Relaxed surfaces of NbNS (R-3m)

Miller indices refer to the conventional cell with roughly a = 3.5 Å, c = 30.2 Å. A slab's termination, or an adsorbate's site, needn't be the most stable one. Unless it was free, the lattice is the bulk crystal's, which may come from another functional.

A (0001) slab (4 N, 4 Nb and 4 S atoms), relaxed in r2SCAN:
12
Lattice="3.4498 0 0 -1.7249 2.9876 0 0 0 30.1498" pbc="T T F"
S 0 0 7.393
Nb 1.725 0.996 9.005
N 0 1.992 9.585
N 1.725 0.996 11.155
Nb 0 1.992 11.735
S 0 0 13.348
S 0 1.992 16.802
Nb 0 0 18.415
N 1.725 0.996 18.995
N 0 0 20.565
Nb 1.725 0.996 21.145
S 0 1.992 22.756
